Relaxed structures from a DFT study of the etch step (*O)2SiF(OH) + HF(g) → (*O)SiF2(OH) + *OH (HF breaking the Si-O back bond) on α-quartz SiO2(0001) with 9.7 geminal silanols per nm²

They can include metastable forms and reference structures, such as a clean host or a free molecule. Learned potentials proposed many of the starting structures, and made any amorphous part.

A slab (F2H28O83Si35), relaxed in r2SCAN+rVV10 with the first 56 atoms held:
148
Lattice="12.8783 0 0 -6.4392 11.153 0 0 0 25" pbc="T T F"
O 4.898 0.035 6
H 0.004 0.703 6.009
O 0.299 1.628 6
H 8.283 2.296 6.009
O 8.578 3.221 6
H 3.683 3.89 6.009
O 3.978 4.815 6
H -0.916 5.483 6.009
O -0.621 6.408 6
H 7.363 7.076 6.009
O 7.658 8.001 6
H 2.764 8.669 6.009
O 3.058 9.595 6
H -1.836 10.263 6.009
H 6.634 0.006 6.192
H 2.035 1.599 6.192
H 10.314 3.192 6.192
H 5.714 4.786 6.192
H 1.115 6.379 6.192
H -3.484 7.972 6.192
H 4.794 9.565 6.192
O 7.541 0.274 6.441
O 2.942 1.867 6.441
O -1.658 3.46 6.441
O 6.621 5.053 6.441
O 2.022 6.647 6.441
O -2.578 8.24 6.441
O 5.701 9.833 6.441
Si 4.106 0.968 7.098
Si -0.493 2.562 7.098
Si 7.786 4.155 7.098
Si 3.187 5.748 7.098
Si -1.413 7.341 7.098
Si 6.866 8.935 7.098
Si 2.267 10.528 7.098
O 9.677 0.513 7.697
O 5.077 2.107 7.697
O 0.478 3.7 7.697
O 8.757 5.293 7.697
O 4.157 6.887 7.697
O -0.442 8.48 7.697
O -5.042 10.073 7.697
O -0.869 1.538 8.291
O 7.41 3.131 8.291
O 2.81 4.724 8.291
O -1.789 6.317 8.291
O 6.49 7.911 8.291
O 1.891 9.504 8.291
O -2.709 11.097 8.291
Si 10.744 0.739 8.89
Si 6.144 2.333 8.89
Si 1.545 3.926 8.89
Si -3.054 5.519 8.89
Si 5.225 7.113 8.89
Si 0.625 8.706 8.89
Si -3.974 10.299 8.89
O 6.636 0.914 9.472
O 2.019 2.507 9.487
O 10.279 4.094 9.482
O 5.686 5.687 9.481
O 1.109 7.293 9.496
O -3.501 8.88 9.483
O 4.784 10.476 9.489
O 10.053 1.569 10.091
O 5.467 3.162 10.099
O 0.864 4.762 10.09
O 9.147 6.359 10.097
O 4.563 7.949 10.103
O -0.06 9.541 10.089
O -4.656 11.133 10.097
Si 1.734 1.476 10.698
Si 10.003 3.063 10.694
Si 5.421 4.659 10.699
Si 0.83 6.253 10.702
Si -3.764 7.854 10.702
Si 4.517 9.445 10.704
Si -0.089 11.038 10.683
O 4.892 0.12 11.332
O 0.279 1.693 11.362
O 8.55 3.262 11.373
O 3.97 4.855 11.38
O -0.627 6.467 11.362
O 7.674 8.082 11.398
O 3.058 9.641 11.369
O 7.482 0.105 11.816
O 2.867 1.703 11.831
O -1.737 3.306 11.811
O 6.566 4.908 11.813
O 1.962 6.466 11.838
O -2.617 8.097 11.814
O 5.657 9.689 11.829
Si 4.187 1.034 12.461
Si -0.438 2.625 12.474
Si 7.854 4.212 12.484
Si 3.252 5.769 12.506
Si -1.325 7.402 12.481
Si 6.948 9.007 12.509
Si 2.343 10.577 12.477
O 9.85 0.518 12.98
O 5.23 2.144 12.983
O 0.607 3.74 12.98
O 8.936 5.293 12.988
O 4.312 6.861 13.033
O -0.25 8.486 12.993
O -4.875 10.101 13.061
O 3.79 0.155 13.758
O -0.892 1.785 13.774
O 7.386 3.399 13.8
O 2.799 4.901 13.796
O -1.778 6.556 13.779
O 6.481 8.154 13.797
O 1.906 9.752 13.794
Si 10.715 0.932 14.283
Si 6.141 2.486 14.28
Si 1.496 4.078 14.294
Si -3.022 5.652 14.274
Si 5.23 7.267 14.307
Si 0.664 8.843 14.286
Si -3.826 10.338 14.266
O -3.055 9.057 14.862
O 6.886 1.23 14.975
O 2.127 2.789 15.048
O -2.283 4.421 15.007
O 1.41 7.594 14.993
O 5.969 6.034 15.052
H -3.493 8.213 15.114
O 4.948 10.882 15.132
H 6.488 0.358 15.169
H 8.823 1.671 15.234
O 9.773 1.886 15.218
H 10.187 3.547 15.187
H 5.563 5.164 15.229
H 0.988 6.732 15.188
H 4.6 9.973 15.24
H 4.278 3.17 15.332
O 5.226 3.374 15.304
H -0.361 4.821 15.295
O 0.593 5.024 15.273
H 7.981 6.385 15.286
O 8.938 6.564 15.28
H 3.356 7.994 15.289
O 4.309 8.201 15.284
H -1.202 9.511 15.295
O -0.255 9.739 15.299
F -4.615 11.053 15.434
H 1.54 2.225 15.579
H -0.332 0.7 16.177
F 0.007 1.498 16.547

A slab (F2H28O83Si35), relaxed in r2SCAN+rVV10 with the first 56 atoms held:
148
Lattice="12.8783 0 0 -6.4392 11.153 0 0 0 25" pbc="T T F"
O 4.898 0.035 6
H 0.004 0.703 6.009
O 0.299 1.628 6
H 8.283 2.296 6.009
O 8.578 3.221 6
H 3.683 3.89 6.009
O 3.978 4.815 6
H -0.916 5.483 6.009
O -0.621 6.408 6
H 7.363 7.076 6.009
O 7.658 8.001 6
H 2.764 8.669 6.009
O 3.058 9.595 6
H -1.836 10.263 6.009
H 6.634 0.006 6.192
H 2.035 1.599 6.192
H 10.314 3.192 6.192
H 5.714 4.786 6.192
H 1.115 6.379 6.192
H -3.484 7.972 6.192
H 4.794 9.565 6.192
O 7.541 0.274 6.441
O 2.942 1.867 6.441
O -1.658 3.46 6.441
O 6.621 5.053 6.441
O 2.022 6.647 6.441
O -2.578 8.24 6.441
O 5.701 9.833 6.441
Si 4.106 0.968 7.098
Si -0.493 2.562 7.098
Si 7.786 4.155 7.098
Si 3.187 5.748 7.098
Si -1.413 7.341 7.098
Si 6.866 8.935 7.098
Si 2.267 10.528 7.098
O 9.677 0.513 7.697
O 5.077 2.107 7.697
O 0.478 3.7 7.697
O 8.757 5.293 7.697
O 4.157 6.887 7.697
O -0.442 8.48 7.697
O -5.042 10.073 7.697
O -0.869 1.538 8.291
O 7.41 3.131 8.291
O 2.81 4.724 8.291
O -1.789 6.317 8.291
O 6.49 7.911 8.291
O 1.891 9.504 8.291
O -2.709 11.097 8.291
Si 10.744 0.739 8.89
Si 6.144 2.333 8.89
Si 1.545 3.926 8.89
Si -3.054 5.519 8.89
Si 5.225 7.113 8.89
Si 0.625 8.706 8.89
Si -3.974 10.299 8.89
O 6.646 0.911 9.459
O 2.013 2.507 9.496
O 10.3 4.111 9.512
O 5.685 5.688 9.485
O 1.09 7.282 9.479
O -3.493 8.88 9.475
O 4.781 10.476 9.488
O 10.057 1.578 10.088
O 5.467 3.156 10.1
O 0.856 4.757 10.091
O 9.138 6.367 10.09
O 4.557 7.953 10.098
O -0.057 9.538 10.091
O -4.649 11.129 10.101
Si 1.736 1.471 10.705
Si 10.017 3.063 10.713
Si 5.414 4.654 10.697
Si 0.814 6.252 10.691
Si -3.768 7.862 10.697
Si 4.51 9.447 10.704
Si -0.092 11.04 10.669
O 4.88 0.127 11.292
O 0.279 1.664 11.373
O 8.561 3.279 11.379
O 3.949 4.838 11.355
O -0.635 6.459 11.374
O 7.677 8.119 11.393
O 3.05 9.654 11.367
O 7.464 0.109 11.815
O 2.865 1.699 11.843
O 6.551 4.896 11.819
O 1.959 6.487 11.806
O -2.622 8.101 11.813
O 5.645 9.698 11.83
O -1.732 3.262 11.856
Si 4.193 1.019 12.447
Si -0.434 2.567 12.51
Si 7.85 4.218 12.49
Si 3.251 5.789 12.463
Si -1.336 7.405 12.484
Si 6.929 9.009 12.519
Si 2.33 10.589 12.473
O 9.818 0.549 12.975
O 5.244 2.115 12.982
O 0.628 3.664 13.026
O 8.916 5.315 12.997
O 4.337 6.863 12.957
O -0.264 8.496 12.989
O -4.931 10.115 13.12
O 3.806 0.1 13.717
O -0.861 1.698 13.81
O 7.397 3.385 13.798
O 2.786 4.975 13.779
O -1.799 6.581 13.794
O 6.459 8.117 13.768
O 1.897 9.755 13.789
Si 10.716 0.862 14.289
Si 6.154 2.469 14.28
Si 1.542 4.085 14.293
Si -3.048 5.677 14.288
Si 5.216 7.226 14.275
Si 0.651 8.847 14.28
Si -3.875 10.41 14.302
O 6.905 1.22 14.981
O 2.319 2.869 15.037
O -2.293 4.428 14.989
O 5.956 5.987 15.002
O 1.392 7.587 14.975
O -3.179 9.168 15.041
O 4.849 10.693 15.031
H 4.376 9.832 15.079
H 6.498 0.354 15.183
H 10.178 3.557 15.176
H 5.547 5.124 15.207
H 0.97 6.729 15.18
H 3.283 7.862 15.217
O 4.229 8.102 15.241
F 1.837 0.233 15.331
H 8.877 1.623 15.303
O 9.83 1.822 15.272
H 1.892 2.047 15.307
H 4.268 3.163 15.285
O 5.224 3.348 15.296
H -0.347 4.795 15.268
O 0.609 4.984 15.288
H 7.962 6.393 15.319
O 8.919 6.571 15.306
H -3.629 8.328 15.271
H -1.208 9.52 15.331
O -0.259 9.736 15.306
H 6.184 9.988 15.912
F 6.802 9.385 16.29

A slab (F2H28O83Si35), relaxed in r2SCAN+rVV10 with the first 56 atoms held:
148
Lattice="12.8783 0 0 -6.4392 11.153 0 0 0 25" pbc="T T F"
O 4.898 0.035 6
H 0.004 0.703 6.009
O 0.299 1.628 6
H 8.283 2.296 6.009
O 8.578 3.221 6
H 3.683 3.89 6.009
O 3.978 4.815 6
H -0.916 5.483 6.009
O -0.621 6.408 6
H 7.363 7.076 6.009
O 7.658 8.001 6
H 2.764 8.669 6.009
O 3.058 9.595 6
H -1.836 10.263 6.009
H 6.634 0.006 6.192
H 2.035 1.599 6.192
H 10.314 3.192 6.192
H 5.714 4.786 6.192
H 1.115 6.379 6.192
H -3.484 7.972 6.192
H 4.794 9.565 6.192
O 7.541 0.274 6.441
O 2.942 1.867 6.441
O -1.658 3.46 6.441
O 6.621 5.053 6.441
O 2.022 6.647 6.441
O -2.578 8.24 6.441
O 5.701 9.833 6.441
Si 4.106 0.968 7.098
Si -0.493 2.562 7.098
Si 7.786 4.155 7.098
Si 3.187 5.748 7.098
Si -1.413 7.341 7.098
Si 6.866 8.935 7.098
Si 2.267 10.528 7.098
O 9.677 0.513 7.697
O 5.077 2.107 7.697
O 0.478 3.7 7.697
O 8.757 5.293 7.697
O 4.157 6.887 7.697
O -0.442 8.48 7.697
O -5.042 10.073 7.697
O -0.869 1.538 8.291
O 7.41 3.131 8.291
O 2.81 4.724 8.291
O -1.789 6.317 8.291
O 6.49 7.911 8.291
O 1.891 9.504 8.291
O -2.709 11.097 8.291
Si 10.744 0.739 8.89
Si 6.144 2.333 8.89
Si 1.545 3.926 8.89
Si -3.054 5.519 8.89
Si 5.225 7.113 8.89
Si 0.625 8.706 8.89
Si -3.974 10.299 8.89
O 6.628 0.914 9.478
O 2.004 2.504 9.495
O 10.304 4.11 9.507
O 5.688 5.691 9.485
O 1.111 7.292 9.488
O -3.476 8.879 9.46
O 4.788 10.479 9.497
O 10.053 1.575 10.084
O 5.461 3.172 10.096
O 0.872 4.767 10.096
O 9.129 6.361 10.083
O 4.552 7.949 10.099
O -0.079 9.535 10.079
O -4.651 11.124 10.102
Si 1.727 1.467 10.703
Si 10.014 3.061 10.703
Si 5.422 4.667 10.707
Si 0.834 6.262 10.702
Si -3.779 7.859 10.673
Si 4.493 9.443 10.702
Si -0.125 11.029 10.675
O 4.844 0.11 11.299
O 7.645 8.131 11.316
O 3.022 9.655 11.335
O 0.264 1.648 11.365
O 8.554 3.271 11.36
O 3.987 4.896 11.411
O -0.624 6.483 11.363
O 7.419 0.083 11.833
O 2.852 1.705 11.843
O -1.739 3.258 11.849
O 6.575 4.911 11.814
O 1.968 6.497 11.829
O -2.66 8.081 11.817
O 5.603 9.67 11.862
Si 4.172 1.014 12.455
Si -0.445 2.553 12.501
Si 7.862 4.21 12.479
Si 3.249 5.813 12.528
Si -1.343 7.421 12.469
Si 6.929 8.991 12.48
Si 2.293 10.556 12.465
O 9.765 0.542 12.953
O 5.243 2.093 12.981
O 0.621 3.638 13.022
O 8.946 5.289 12.985
O -0.319 8.559 12.961
O 4.29 6.905 13.097
O -4.927 10.108 13.055
O 3.768 0.117 13.739
O 6.551 8.059 13.734
O -0.896 1.677 13.792
O 7.405 3.366 13.778
O 2.77 4.935 13.795
O -1.772 6.571 13.777
O 1.903 9.69 13.771
Si 10.656 0.88 14.256
Si 6.169 2.446 14.267
Si 1.534 4.034 14.302
Si -3.009 5.654 14.267
Si 5.322 7.178 14.314
Si 0.623 8.821 14.265
Si -3.897 10.373 14.267
O 6.096 5.898 14.935
O 1.235 7.508 14.934
O 6.928 1.205 14.97
O 2.327 2.794 14.997
O -2.261 4.402 14.969
O -3.204 9.117 14.983
H 4.257 9.846 14.985
O 4.742 10.693 15.018
H 6.537 0.324 15.159
O 9.788 1.849 15.241
H 10.189 3.54 15.157
H 5.662 5.055 15.179
H 0.794 6.672 15.158
H -3.619 8.248 15.176
F 1.749 0.099 15.336
H 8.833 1.648 15.281
H 1.875 2.011 15.331
H 4.292 3.154 15.279
O 5.249 3.328 15.293
H -0.376 4.671 15.277
O 0.581 4.861 15.332
H 7.994 6.321 15.281
O 8.945 6.534 15.29
H -1.185 9.562 15.343
O -0.241 9.778 15.282
O 4.485 8.017 15.43
H 5.008 8.272 16.207
H 5.839 10.193 16.156
F 6.259 9.597 16.768

A slab (F2H28O83Si35), relaxed in r2SCAN+rVV10 with the first 56 atoms held:
148
Lattice="12.8783 0 0 -6.4392 11.153 0 0 0 25" pbc="T T F"
O 4.898 0.035 6
H 0.004 0.703 6.009
O 0.299 1.628 6
H 8.283 2.296 6.009
O 8.578 3.221 6
H 3.683 3.89 6.009
O 3.978 4.815 6
H -0.916 5.483 6.009
O -0.621 6.408 6
H 7.363 7.076 6.009
O 7.658 8.001 6
H 2.764 8.669 6.009
O 3.058 9.595 6
H -1.836 10.263 6.009
H 6.634 0.006 6.192
H 2.035 1.599 6.192
H 10.314 3.192 6.192
H 5.714 4.786 6.192
H 1.115 6.379 6.192
H -3.484 7.972 6.192
H 4.794 9.565 6.192
O 7.541 0.274 6.441
O 2.942 1.867 6.441
O -1.658 3.46 6.441
O 6.621 5.053 6.441
O 2.022 6.647 6.441
O -2.578 8.24 6.441
O 5.701 9.833 6.441
Si 4.106 0.968 7.098
Si -0.493 2.562 7.098
Si 7.786 4.155 7.098
Si 3.187 5.748 7.098
Si -1.413 7.341 7.098
Si 6.866 8.935 7.098
Si 2.267 10.528 7.098
O 9.677 0.513 7.697
O 5.077 2.107 7.697
O 0.478 3.7 7.697
O 8.757 5.293 7.697
O 4.157 6.887 7.697
O -0.442 8.48 7.697
O -5.042 10.073 7.697
O -0.869 1.538 8.291
O 7.41 3.131 8.291
O 2.81 4.724 8.291
O -1.789 6.317 8.291
O 6.49 7.911 8.291
O 1.891 9.504 8.291
O -2.709 11.097 8.291
Si 10.744 0.739 8.89
Si 6.144 2.333 8.89
Si 1.545 3.926 8.89
Si -3.054 5.519 8.89
Si 5.225 7.113 8.89
Si 0.625 8.706 8.89
Si -3.974 10.299 8.89
O 6.63 0.911 9.466
O 2.031 2.514 9.499
O 10.314 4.098 9.468
O 5.673 5.688 9.495
O 1.114 7.302 9.515
O -3.508 8.877 9.483
O 4.791 10.478 9.485
O 10.027 1.564 10.072
O 5.467 3.158 10.102
O 0.858 4.766 10.084
O 9.145 6.357 10.097
O 4.556 7.952 10.099
O -0.072 9.549 10.084
O -4.641 11.139 10.102
Si 1.745 1.48 10.708
Si 9.974 3.06 10.657
Si 5.4 4.652 10.706
Si 0.826 6.25 10.71
Si -3.773 7.853 10.704
Si 4.514 9.448 10.698
Si -0.096 11.045 10.684
O 0.274 1.697 11.344
O 8.502 3.311 11.258
O 4.9 0.156 11.359
O 3.939 4.821 11.377
O -0.635 6.465 11.363
O 7.665 8.078 11.398
O 3.058 9.66 11.362
O 7.478 0.118 11.808
O -1.812 3.247 11.829
O 6.524 4.903 11.843
O -2.623 8.101 11.814
O 5.653 9.691 11.819
O 2.861 1.709 11.863
O 1.949 6.437 11.863
Si 7.853 4.21 12.434
Si 4.187 1.047 12.505
Si -0.485 2.597 12.452
Si 3.233 5.716 12.525
Si -1.333 7.403 12.48
Si 6.928 8.994 12.514
Si 2.347 10.605 12.468
O 0.503 3.78 12.926
O 8.935 5.292 12.938
O 9.829 0.577 12.955
O -0.254 8.484 12.991
O 5.208 2.15 13.088
O 4.308 6.773 13.075
O -4.897 10.087 13.071
O 7.483 3.31 13.715
O 3.767 0.133 13.771
O -0.845 1.739 13.778
O 2.749 4.822 13.798
O -1.797 6.559 13.777
O 6.452 8.129 13.783
O 1.914 9.76 13.776
Si 1.382 4.094 14.238
Si -3.046 5.643 14.244
Si 10.754 0.853 14.266
Si 6.247 2.454 14.305
Si 5.249 7.198 14.328
Si 0.68 8.843 14.269
Si -3.872 10.348 14.288
O -3.138 9.08 14.948
O 4.96 10.709 14.938
O 6.96 1.158 14.954
H 1.193 1.964 15.014
O 1.82 2.701 14.989
O -2.297 4.399 14.956
O 6.071 5.997 15.034
O 1.43 7.588 14.963
H 10.187 3.52 15.145
H 6.538 0.299 15.155
O 0.537 5.061 15.239
H 0.983 6.743 15.174
H -3.565 8.218 15.15
H 4.538 9.862 15.162
H 8.925 1.586 15.313
O 9.874 1.799 15.276
H -0.422 4.873 15.277
H 5.727 5.103 15.254
H 7.945 6.344 15.255
O 8.905 6.531 15.254
H 3.353 7.868 15.306
O 4.307 8.062 15.343
H -1.186 9.504 15.311
O -0.238 9.719 15.301
O 5.539 3.423 15.402
F -4.683 11.149 15.392
H 4.845 3.045 15.983
H 2.86 2.463 16.081
F 3.574 2.34 16.723

A slab (F2H28O83Si35), relaxed in r2SCAN+rVV10 with the first 56 atoms held:
148
Lattice="12.8783 0 0 -6.4392 11.153 0 0 0 25" pbc="T T F"
O 4.898 0.035 6
H 0.004 0.703 6.009
O 0.299 1.628 6
H 8.283 2.296 6.009
O 8.578 3.221 6
H 3.683 3.89 6.009
O 3.978 4.815 6
H -0.916 5.483 6.009
O -0.621 6.408 6
H 7.363 7.076 6.009
O 7.658 8.001 6
H 2.764 8.669 6.009
O 3.058 9.595 6
H -1.836 10.263 6.009
H 6.634 0.006 6.192
H 2.035 1.599 6.192
H 10.314 3.192 6.192
H 5.714 4.786 6.192
H 1.115 6.379 6.192
H -3.484 7.972 6.192
H 4.794 9.565 6.192
O 7.541 0.274 6.441
O 2.942 1.867 6.441
O -1.658 3.46 6.441
O 6.621 5.053 6.441
O 2.022 6.647 6.441
O -2.578 8.24 6.441
O 5.701 9.833 6.441
Si 4.106 0.968 7.098
Si -0.493 2.562 7.098
Si 7.786 4.155 7.098
Si 3.187 5.748 7.098
Si -1.413 7.341 7.098
Si 6.866 8.935 7.098
Si 2.267 10.528 7.098
O 9.677 0.513 7.697
O 5.077 2.107 7.697
O 0.478 3.7 7.697
O 8.757 5.293 7.697
O 4.157 6.887 7.697
O -0.442 8.48 7.697
O -5.042 10.073 7.697
O -0.869 1.538 8.291
O 7.41 3.131 8.291
O 2.81 4.724 8.291
O -1.789 6.317 8.291
O 6.49 7.911 8.291
O 1.891 9.504 8.291
O -2.709 11.097 8.291
Si 10.744 0.739 8.89
Si 6.144 2.333 8.89
Si 1.545 3.926 8.89
Si -3.054 5.519 8.89
Si 5.225 7.113 8.89
Si 0.625 8.706 8.89
Si -3.974 10.299 8.89
O 6.616 0.914 9.492
O 2.037 2.524 9.515
O 10.297 4.1 9.483
O 5.706 5.697 9.482
O 1.084 7.287 9.499
O -3.494 8.886 9.49
O 4.785 10.465 9.463
O 10.064 1.569 10.094
O 5.477 3.169 10.099
O 0.859 4.767 10.092
O 9.149 6.371 10.096
O 4.495 7.929 10.069
O -0.048 9.542 10.097
O -4.649 11.146 10.085
Si 1.778 1.475 10.71
Si 10.027 3.065 10.695
Si 5.446 4.665 10.698
Si 0.835 6.256 10.719
Si -3.745 7.865 10.719
Si 4.439 9.426 10.651
Si -0.103 11.033 10.703
O 2.971 9.679 11.264
O 4.874 0.07 11.359
O 0.321 1.642 11.403
O 8.583 3.279 11.376
O 3.995 4.858 11.378
O 7.706 8.137 11.429
O -0.585 6.47 11.457
O -1.691 3.289 11.798
O 6.596 4.92 11.802
O 2.001 6.484 11.817
O -2.583 8.095 11.813
O 5.529 9.606 11.816
O 7.448 0.121 11.855
O 2.888 1.666 11.872
Si 2.337 10.581 12.447
Si 4.184 0.955 12.52
Si -0.409 2.615 12.484
Si 7.883 4.233 12.484
Si 3.291 5.796 12.49
Si 6.876 9.033 12.485
Si -1.33 7.407 12.552
H 0.795 0.016 12.774
O 9.864 0.508 12.949
O -5.153 10.353 12.937
O 0.668 3.7 12.983
O 8.964 5.31 12.995
O 4.352 6.89 13.002
O 5.246 2.044 13.052
O -0.298 8.519 13.113
O 1.976 9.685 13.739
O 3.773 0.047 13.787
O -0.829 1.718 13.761
O 7.408 3.387 13.771
O 2.839 4.943 13.789
O 6.505 8.17 13.792
O -1.822 6.591 13.851
Si 10.783 0.826 14.252
Si 6.201 2.455 14.299
Si 1.583 4.053 14.275
Si -2.986 5.559 14.316
Si 5.28 7.242 14.289
Si 0.741 8.821 14.319
F -3.722 8.951 14.633
O -2.083 4.286 14.791
Si -3.535 10.486 14.925
O 5.093 10.714 14.92
O 7.014 1.248 15.004
O 2.311 2.784 14.976
O 6.024 5.984 14.973
O 1.452 7.532 14.982
H 10.371 3.478 15.137
H 4.676 9.858 15.149
H 6.668 0.359 15.225
H -0.304 4.746 15.229
H 5.613 5.125 15.188
H 1.028 6.668 15.163
H -5.728 10.987 15.234
H 8.924 1.572 15.269
O 9.89 1.715 15.285
H 1.844 1.983 15.271
H 4.327 3.151 15.309
O 5.28 3.338 15.323
O 0.654 4.939 15.284
H 3.405 7.902 15.318
O 4.354 8.117 15.317
H 8.03 6.2 15.375
O 0.038 9.803 15.42
O 1.605 0.127 15.476
O 8.978 6.078 15.531
H -0.821 9.617 15.816
F -2.546 10.479 16.178

A slab (F2H28O83Si35), relaxed in r2SCAN+rVV10 with the first 56 atoms held:
148
Lattice="12.8783 0 0 -6.4392 11.153 0 0 0 25" pbc="T T F"
O 4.898 0.035 6
H 0.004 0.703 6.009
O 0.299 1.628 6
H 8.283 2.296 6.009
O 8.578 3.221 6
H 3.683 3.89 6.009
O 3.978 4.815 6
H -0.916 5.483 6.009
O -0.621 6.408 6
H 7.363 7.076 6.009
O 7.658 8.001 6
H 2.764 8.669 6.009
O 3.058 9.595 6
H -1.836 10.263 6.009
H 6.634 0.006 6.192
H 2.035 1.599 6.192
H 10.314 3.192 6.192
H 5.714 4.786 6.192
H 1.115 6.379 6.192
H -3.484 7.972 6.192
H 4.794 9.565 6.192
O 7.541 0.274 6.441
O 2.942 1.867 6.441
O -1.658 3.46 6.441
O 6.621 5.053 6.441
O 2.022 6.647 6.441
O -2.578 8.24 6.441
O 5.701 9.833 6.441
Si 4.106 0.968 7.098
Si -0.493 2.562 7.098
Si 7.786 4.155 7.098
Si 3.187 5.748 7.098
Si -1.413 7.341 7.098
Si 6.866 8.935 7.098
Si 2.267 10.528 7.098
O 9.677 0.513 7.697
O 5.077 2.107 7.697
O 0.478 3.7 7.697
O 8.757 5.293 7.697
O 4.157 6.887 7.697
O -0.442 8.48 7.697
O -5.042 10.073 7.697
O -0.869 1.538 8.291
O 7.41 3.131 8.291
O 2.81 4.724 8.291
O -1.789 6.317 8.291
O 6.49 7.911 8.291
O 1.891 9.504 8.291
O -2.709 11.097 8.291
Si 10.744 0.739 8.89
Si 6.144 2.333 8.89
Si 1.545 3.926 8.89
Si -3.054 5.519 8.89
Si 5.225 7.113 8.89
Si 0.625 8.706 8.89
Si -3.974 10.299 8.89
O 6.616 0.912 9.49
O 2.046 2.524 9.516
O 10.298 4.107 9.5
O 5.703 5.696 9.484
O 1.1 7.292 9.498
O -3.48 8.888 9.481
O 4.798 10.471 9.468
O 10.053 1.571 10.086
O 5.474 3.166 10.097
O 0.867 4.77 10.094
O 9.136 6.384 10.091
O 4.492 7.931 10.065
O -0.068 9.537 10.09
O -4.656 11.141 10.084
Si 4.438 9.428 10.649
Si 1.744 1.47 10.709
Si 10 3.061 10.695
Si 5.428 4.661 10.692
Si 0.85 6.259 10.714
Si -3.737 7.881 10.718
Si -0.135 11.029 10.69
O 2.955 9.699 11.223
O 4.836 0.09 11.327
O 0.264 1.705 11.314
O 8.535 3.271 11.336
O 3.974 4.843 11.364
O -0.569 6.471 11.446
O 7.742 8.221 11.454
O -1.764 3.277 11.847
O 6.565 4.919 11.812
O 2.007 6.49 11.822
O -2.557 8.086 11.796
O 5.497 9.582 11.842
O 7.396 0.095 11.865
O 2.836 1.659 11.895
Si 2.315 10.581 12.415
Si 4.161 0.97 12.502
Si -0.448 2.588 12.462
Si 7.856 4.214 12.463
Si 3.284 5.774 12.49
Si -1.315 7.401 12.542
Si 6.875 9.08 12.517
O 9.799 0.552 12.906
O 5.221 2.08 13.009
O 0.603 3.686 12.995
O 8.949 5.28 12.974
O 4.365 6.835 13.023
O -5.208 10.42 12.984
O -0.29 8.503 13.13
H -5.788 11.03 13.462
O -0.841 1.657 13.731
O 2.007 9.654 13.702
O 3.841 0.067 13.801
O 7.401 3.374 13.762
O 2.809 4.903 13.772
O -1.792 6.534 13.818
O 6.505 8.165 13.797
Si 10.729 0.813 14.214
Si 6.179 2.447 14.266
Si 1.539 4.039 14.264
Si -3.01 5.578 14.277
Si 5.299 7.219 14.294
Si 0.785 8.794 14.305
O -3.465 8.867 14.568
O -2.214 4.316 14.909
O 4.949 10.666 14.872
O 6.977 1.229 14.966
O 2.26 2.764 14.975
O 6.085 5.967 14.968
O 1.487 7.493 14.957
Si -3.322 10.396 14.956
H 10.253 3.453 15.13
H 1.046 6.639 15.145
H -3.73 8.093 15.1
H 4.532 9.819 15.113
H 6.647 0.336 15.19
H 8.897 1.591 15.232
O 9.859 1.753 15.234
H 5.665 5.112 15.184
H 4.325 3.163 15.3
O 5.278 3.337 15.307
H -0.327 4.757 15.251
O 0.633 4.931 15.291
H 7.971 6.194 15.302
H 3.405 7.804 15.319
O 4.35 8.035 15.346
H 1.753 2.038 15.351
O 8.932 6.356 15.37
O 0.123 9.775 15.433
F -4.621 11.148 15.48
H -0.693 9.557 15.895
F -2.374 10.505 16.241
